Relaxed structures from a DFT study of SnCl4 adsorbed on bare RuAl(110)

They can include metastable forms and reference structures, such as a clean host or a free molecule. Learned potentials proposed many of the starting structures, and made any amorphous part.

A slab (Al32Cl4Ru32Sn), relaxed in r2SCAN+rVV10 with the first 32 atoms held:
69
Lattice="11.9071 0 0 -5.9535 8.4196 0 0 0 27" pbc="T T F"
Al 1.488 0 5
Al 4.465 0 5
Al 7.442 0 5
Al 10.419 0 5
Ru 0 2.105 5
Ru 2.977 2.105 5
Ru 5.954 2.105 5
Ru 8.93 2.105 5
Al -1.488 4.21 5
Al 1.488 4.21 5
Al 4.465 4.21 5
Al 7.442 4.21 5
Ru -2.977 6.315 5
Ru 0 6.315 5
Ru 2.977 6.315 5
Ru 5.954 6.315 5
Ru 0 0 7.105
Ru 2.977 0 7.105
Ru 5.954 0 7.105
Ru 8.93 0 7.105
Al -1.488 2.105 7.105
Al 1.488 2.105 7.105
Al 4.465 2.105 7.105
Al 7.442 2.105 7.105
Ru -2.977 4.21 7.105
Ru 0 4.21 7.105
Ru 2.977 4.21 7.105
Ru 5.954 4.21 7.105
Al -4.465 6.315 7.105
Al -1.488 6.315 7.105
Al 1.488 6.315 7.105
Al 4.465 6.315 7.105
Ru 0 2.094 9.192
Ru 2.969 2.105 9.189
Ru 5.953 2.104 9.178
Ru 8.938 2.103 9.19
Al -1.484 4.211 9.185
Al 1.484 4.21 9.183
Al 4.483 4.218 9.198
Al 7.423 4.218 9.2
Ru -2.98 6.315 9.203
Ru 0 6.321 9.202
Ru 2.98 6.316 9.202
Ru 5.954 6.32 9.207
Al -4.446 8.415 9.202
Al -1.525 8.413 9.216
Al 1.524 8.414 9.215
Al 4.447 8.416 9.198
Ru -0.005 0.022 11.243
Al 4.479 2.08 11.209
Al 7.429 2.084 11.211
Al -1.485 2.134 11.273
Al 1.485 2.124 11.275
Ru 0.005 4.215 11.28
Ru 2.985 4.213 11.257
Ru 8.92 4.217 11.258
Al -4.473 6.331 11.277
Al -1.5 6.321 11.292
Al 1.503 6.323 11.288
Al 4.472 6.325 11.27
Ru 0.003 8.391 11.268
Ru 2.953 0.017 11.443
Ru 8.959 0.018 11.45
Ru 5.951 4.203 11.4
Sn 5.936 0.555 13.739
Cl 5.977 3.288 13.703
Cl 8.758 0.349 13.802
Cl 3.166 0.389 13.806
Cl 5.963 0.41 16.057

A slab (Al32Cl4Ru32Sn), relaxed in r2SCAN+rVV10 with the first 32 atoms held:
69
Lattice="11.9071 0 0 -5.9535 8.4196 0 0 0 27" pbc="T T F"
Al 1.488 0 5
Al 4.465 0 5
Al 7.442 0 5
Al 10.419 0 5
Ru 0 2.105 5
Ru 2.977 2.105 5
Ru 5.954 2.105 5
Ru 8.93 2.105 5
Al -1.488 4.21 5
Al 1.488 4.21 5
Al 4.465 4.21 5
Al 7.442 4.21 5
Ru -2.977 6.315 5
Ru 0 6.315 5
Ru 2.977 6.315 5
Ru 5.954 6.315 5
Ru 0 0 7.105
Ru 2.977 0 7.105
Ru 5.954 0 7.105
Ru 8.93 0 7.105
Al -1.488 2.105 7.105
Al 1.488 2.105 7.105
Al 4.465 2.105 7.105
Al 7.442 2.105 7.105
Ru -2.977 4.21 7.105
Ru 0 4.21 7.105
Ru 2.977 4.21 7.105
Ru 5.954 4.21 7.105
Al -4.465 6.315 7.105
Al -1.488 6.315 7.105
Al 1.488 6.315 7.105
Al 4.465 6.315 7.105
Al 1.496 0.004 9.185
Al 4.478 0.011 9.23
Al 7.429 0.005 9.226
Al 10.414 0 9.198
Ru -0.003 2.1 9.193
Ru 2.978 2.112 9.188
Ru 5.958 2.108 9.187
Ru 8.928 2.102 9.186
Al -1.497 4.205 9.179
Al 1.498 4.202 9.223
Al 4.457 4.216 9.189
Al 7.447 4.218 9.181
Ru -2.967 6.321 9.195
Ru -0.006 6.322 9.216
Ru 2.97 6.309 9.194
Ru 5.957 6.315 9.187
Al 4.496 2.143 11.228
Al 1.476 6.236 11.238
Ru 3.005 0.042 11.314
Ru 8.88 0.031 11.312
Al 10.41 2.048 11.28
Al 1.497 2.09 11.253
Al 7.412 2.153 11.251
Ru -0.031 4.175 11.34
Ru 5.957 4.25 11.256
Ru 8.921 4.176 11.273
Al -1.484 6.239 11.283
Al -4.438 6.316 11.275
Al 4.453 6.359 11.265
Ru -5.927 8.395 11.268
Ru 3.028 4.195 11.392
Ru 5.954 0.051 11.533
Cl 1.656 7.731 13.249
Cl -1.669 7.759 13.248
Sn 0.484 4.425 13.743
Cl 3.001 4.28 13.869
Cl 0.124 5.27 15.903

A slab (Al32Cl4Ru32Sn), relaxed in r2SCAN+rVV10 with the first 32 atoms held:
69
Lattice="11.9071 0 0 -5.9535 8.4196 0 0 0 27" pbc="T T F"
Al 1.488 0 5
Al 4.465 0 5
Al 7.442 0 5
Al 10.419 0 5
Ru 0 2.105 5
Ru 2.977 2.105 5
Ru 5.954 2.105 5
Ru 8.93 2.105 5
Al -1.488 4.21 5
Al 1.488 4.21 5
Al 4.465 4.21 5
Al 7.442 4.21 5
Ru -2.977 6.315 5
Ru 0 6.315 5
Ru 2.977 6.315 5
Ru 5.954 6.315 5
Ru 0 0 7.105
Ru 2.977 0 7.105
Ru 5.954 0 7.105
Ru 8.93 0 7.105
Al -1.488 2.105 7.105
Al 1.488 2.105 7.105
Al 4.465 2.105 7.105
Al 7.442 2.105 7.105
Ru -2.977 4.21 7.105
Ru 0 4.21 7.105
Ru 2.977 4.21 7.105
Ru 5.954 4.21 7.105
Al -4.465 6.315 7.105
Al -1.488 6.315 7.105
Al 1.488 6.315 7.105
Al 4.465 6.315 7.105
Al 4.449 0.016 9.219
Al 7.436 0.009 9.199
Ru 0.009 2.095 9.197
Ru 2.962 2.105 9.201
Ru 5.95 2.109 9.189
Ru 8.936 2.109 9.196
Al -1.492 4.196 9.221
Al 1.488 4.215 9.163
Al 4.464 4.211 9.183
Al 7.452 4.199 9.197
Ru -2.961 6.304 9.202
Ru -0.001 6.327 9.193
Ru 2.975 6.316 9.192
Ru 5.951 6.309 9.186
Al -4.451 8.404 9.228
Al 4.473 8.414 9.19
Al -1.46 2.071 11.248
Al 4.431 2.187 11.247
Al -1.487 6.232 11.245
Al 7.458 6.274 11.221
Ru 5.893 0.06 11.316
Al 7.425 2.059 11.271
Al 1.497 2.166 11.279
Ru 0.042 4.207 11.317
Ru 5.949 4.212 11.262
Ru 2.957 4.283 11.259
Al 4.488 6.331 11.298
Al 1.448 6.384 11.282
Ru 2.994 8.411 11.267
Ru 5.986 8.36 11.325
Ru 8.889 4.163 11.394
Ru 2.989 0.003 11.472
Cl 1.383 0.747 13.214
Cl -1.379 7.604 13.215
Sn -0.671 3.986 13.699
Cl -3.133 4.504 13.847
Cl -0.719 2.508 15.538

A slab (Al32Cl4Ru32Sn), relaxed in rev-vdW-DF2 with the first 32 atoms held:
69
Lattice="11.9714 0 0 -5.9857 8.465 0 0 0 27.1458" pbc="T T F"
Al 1.496 0 5.027
Al 4.489 0 5.027
Al 7.482 0 5.027
Al 10.475 0 5.027
Ru 0 2.116 5.027
Ru 2.993 2.116 5.027
Ru 5.986 2.116 5.027
Ru 8.978 2.116 5.027
Al -1.496 4.233 5.027
Al 1.496 4.233 5.027
Al 4.489 4.233 5.027
Al 7.482 4.233 5.027
Ru -2.993 6.349 5.027
Ru 0 6.349 5.027
Ru 2.993 6.349 5.027
Ru 5.986 6.349 5.027
Ru 0 0 7.143
Ru 2.993 0 7.143
Ru 5.986 0 7.143
Ru 8.978 0 7.143
Al -1.496 2.116 7.143
Al 1.496 2.116 7.143
Al 4.489 2.116 7.143
Al 7.482 2.116 7.143
Ru -2.993 4.233 7.143
Ru 0 4.233 7.143
Ru 2.993 4.233 7.143
Ru 5.986 4.233 7.143
Al -4.489 6.349 7.143
Al -1.496 6.349 7.143
Al 1.496 6.349 7.143
Al 4.489 6.349 7.143
Ru 0 2.106 9.243
Ru 2.985 2.113 9.238
Ru 5.985 2.116 9.232
Ru 8.988 2.112 9.239
Al -1.494 4.236 9.223
Al 1.494 4.234 9.222
Al 4.506 4.242 9.24
Al 7.465 4.241 9.242
Ru 0 6.357 9.248
Ru 2.996 6.355 9.25
Al -4.47 8.461 9.245
Al 4.47 8.462 9.243
Ru -2.997 6.354 9.251
Ru 5.986 6.354 9.258
Al -1.528 8.461 9.26
Al 1.527 8.462 9.26
Ru -0.003 0.017 11.286
Al 4.5 2.098 11.293
Al 7.472 2.1 11.296
Ru -2.994 4.235 11.299
Ru 0.004 4.231 11.315
Ru 2.992 4.233 11.298
Ru 0.001 8.435 11.321
Al -1.493 2.138 11.363
Al 1.494 2.13 11.365
Ru 5.984 4.231 11.431
Al -1.504 6.348 11.369
Al -4.494 6.357 11.36
Al 1.505 6.35 11.366
Al 4.494 6.353 11.356
Ru 2.972 0.013 11.475
Ru 9.003 0.014 11.48
Cl 6.02 3.318 13.73
Sn 5.978 0.492 13.832
Cl 3.155 0.313 13.855
Cl 8.829 0.267 13.854
Cl 5.99 0.401 16.183

A slab (Al32Cl4Ru32Sn), relaxed in vdW-DF2 with the first 32 atoms held:
69
Lattice="12.2309 0 0 -6.1155 8.6486 0 0 0 27.7344" pbc="T T F"
Al 1.528 0 5.136
Al 4.586 0 5.136
Al 7.644 0 5.136
Al 10.702 0 5.136
Ru 0 2.162 5.136
Ru 3.058 2.162 5.136
Ru 6.116 2.162 5.136
Ru 9.173 2.162 5.136
Al -1.529 4.324 5.136
Al 1.529 4.324 5.136
Al 4.586 4.324 5.136
Al 7.644 4.324 5.136
Ru -3.058 6.487 5.136
Ru 0 6.487 5.136
Ru 3.058 6.487 5.136
Ru 6.116 6.487 5.136
Ru 0 0 7.298
Ru 3.058 0 7.298
Ru 6.116 0 7.298
Ru 9.173 0 7.298
Al -1.528 2.162 7.298
Al 1.529 2.162 7.298
Al 4.586 2.162 7.298
Al 7.644 2.162 7.298
Ru -3.058 4.324 7.298
Ru 0 4.324 7.298
Ru 3.058 4.324 7.298
Ru 6.116 4.324 7.298
Al -4.586 6.487 7.298
Al -1.528 6.487 7.298
Al 1.529 6.487 7.298
Al 4.586 6.487 7.298
Ru 0 2.151 9.437
Ru 3.047 2.156 9.429
Ru 6.115 2.16 9.424
Ru 9.185 2.155 9.43
Al -1.524 4.33 9.424
Al 1.523 4.329 9.422
Al 4.608 4.333 9.444
Al 7.623 4.332 9.445
Ru -3.062 6.495 9.448
Ru 0 6.503 9.442
Ru 3.061 6.496 9.447
Al -4.564 8.643 9.446
Al 4.565 8.644 9.442
Ru 6.116 6.487 9.454
Al -1.558 8.644 9.479
Al 1.558 8.645 9.479
Ru -0.005 0.018 11.531
Al 4.585 2.142 11.504
Al 7.647 2.144 11.504
Ru -3.06 4.331 11.545
Ru 3.056 4.326 11.544
Al -1.525 2.193 11.595
Al 1.524 2.182 11.598
Ru 0.003 4.329 11.569
Al -1.536 6.489 11.599
Al 1.537 6.49 11.596
Al 4.597 6.482 11.59
Al 7.632 6.49 11.598
Ru 0.002 8.631 11.61
Ru 3.027 0.01 11.741
Ru 9.21 0.01 11.75
Ru 6.114 4.313 11.707
Cl 6.127 3.473 14.134
Cl 9.059 0.246 14.206
Cl 3.189 0.265 14.214
Sn 6.096 0.567 14.268
Cl 6.118 0.474 16.673

A slab (Al32Cl4Ru32Sn), relaxed in rev-vdW-DF2 with the first 32 atoms held:
69
Lattice="11.9714 0 0 -5.9857 8.465 0 0 0 27.1458" pbc="T T F"
Al 1.496 0 5.027
Al 4.489 0 5.027
Al 7.482 0 5.027
Al 10.475 0 5.027
Ru 0 2.116 5.027
Ru 2.993 2.116 5.027
Ru 5.986 2.116 5.027
Ru 8.978 2.116 5.027
Al -1.496 4.233 5.027
Al 1.496 4.233 5.027
Al 4.489 4.233 5.027
Al 7.482 4.233 5.027
Ru -2.993 6.349 5.027
Ru 0 6.349 5.027
Ru 2.993 6.349 5.027
Ru 5.986 6.349 5.027
Ru 0 0 7.143
Ru 2.993 0 7.143
Ru 5.986 0 7.143
Ru 8.978 0 7.143
Al -1.496 2.116 7.143
Al 1.496 2.116 7.143
Al 4.489 2.116 7.143
Al 7.482 2.116 7.143
Ru -2.993 4.233 7.143
Ru 0 4.233 7.143
Ru 2.993 4.233 7.143
Ru 5.986 4.233 7.143
Al -4.489 6.349 7.143
Al -1.496 6.349 7.143
Al 1.496 6.349 7.143
Al 4.489 6.349 7.143
Ru 2.978 2.11 9.25
Ru 5.978 2.111 9.23
Al -1.501 4.218 9.243
Al 1.5 4.233 9.187
Al 4.486 4.229 9.224
Al 7.491 4.218 9.229
Ru -2.972 6.337 9.243
Ru 5.98 6.339 9.224
Ru 0 6.371 9.246
Ru 2.985 6.352 9.25
Al 4.488 8.444 9.248
Al 4.464 0.015 9.261
Al 7.49 0.006 9.268
Ru -0.001 2.086 9.265
Ru 8.995 2.117 9.268
Al -4.463 8.443 9.27
Ru 5.903 0.082 11.338
Al 7.46 2.063 11.33
Al 1.511 2.183 11.348
Al 4.444 2.219 11.336
Ru 0.033 4.239 11.33
Ru 5.995 4.225 11.295
Ru 2.943 4.311 11.299
Al -4.474 6.33 11.281
Al -1.491 6.276 11.315
Ru 6.037 8.387 11.325
Al -1.479 2.122 11.384
Ru 8.913 4.232 11.424
Al 4.52 6.329 11.369
Al 1.463 6.446 11.368
Ru 3.065 8.435 11.365
Ru 3.02 0.006 11.522
Cl 1.39 0.779 13.287
Cl -1.362 7.648 13.304
Cl 9.674 1.105 13.497
Sn -0.761 4.069 13.752
Cl 8.623 4.499 13.823

A slab (Al32Cl4Ru32Sn), relaxed in vdW-DF2 with the first 32 atoms held:
69
Lattice="12.2309 0 0 -6.1155 8.6486 0 0 0 27.7344" pbc="T T F"
Al 1.528 0 5.136
Al 4.586 0 5.136
Al 7.644 0 5.136
Al 10.702 0 5.136
Ru 0 2.162 5.136
Ru 3.058 2.162 5.136
Ru 6.116 2.162 5.136
Ru 9.173 2.162 5.136
Al -1.529 4.324 5.136
Al 1.529 4.324 5.136
Al 4.586 4.324 5.136
Al 7.644 4.324 5.136
Ru -3.058 6.487 5.136
Ru 0 6.487 5.136
Ru 3.058 6.487 5.136
Ru 6.116 6.487 5.136
Ru 0 0 7.298
Ru 3.058 0 7.298
Ru 6.116 0 7.298
Ru 9.173 0 7.298
Al -1.528 2.162 7.298
Al 1.529 2.162 7.298
Al 4.586 2.162 7.298
Al 7.644 2.162 7.298
Ru -3.058 4.324 7.298
Ru 0 4.324 7.298
Ru 3.058 4.324 7.298
Ru 6.116 4.324 7.298
Al -4.586 6.487 7.298
Al -1.528 6.487 7.298
Al 1.529 6.487 7.298
Al 4.586 6.487 7.298
Ru 6.123 2.158 9.417
Ru 9.187 2.168 9.45
Al -1.546 4.321 9.443
Al 1.536 4.323 9.369
Al 4.588 4.322 9.422
Al 7.661 4.32 9.422
Ru 3.052 6.485 9.428
Ru 6.123 6.482 9.423
Al 4.566 8.623 9.435
Al 4.553 0.018 9.471
Al 7.66 0.009 9.461
Ru -0.012 2.13 9.455
Ru 3.038 2.155 9.48
Ru -3.037 6.482 9.468
Ru -0.004 6.516 9.455
Al -4.56 8.627 9.489
Al 4.597 2.286 11.536
Ru 6.156 4.321 11.54
Ru 2.966 4.399 11.54
Ru 6.06 0.098 11.583
Al 1.485 2.136 11.605
Al 7.647 2.088 11.567
Al -1.525 2.256 11.579
Ru 0.056 4.329 11.574
Al -1.532 6.375 11.562
Al 4.583 6.39 11.581
Al -4.589 6.541 11.556
Al 1.511 6.603 11.583
Ru 3.129 8.598 11.621
Ru 6.041 8.56 11.555
Ru 9.083 4.314 11.703
Ru 3.087 0.014 11.762
Cl -1.35 7.64 13.626
Cl 10.728 0.902 13.678
Cl 2.385 1.624 13.745
Sn -0.502 4.192 14.14
Cl 9.024 4.328 14.233
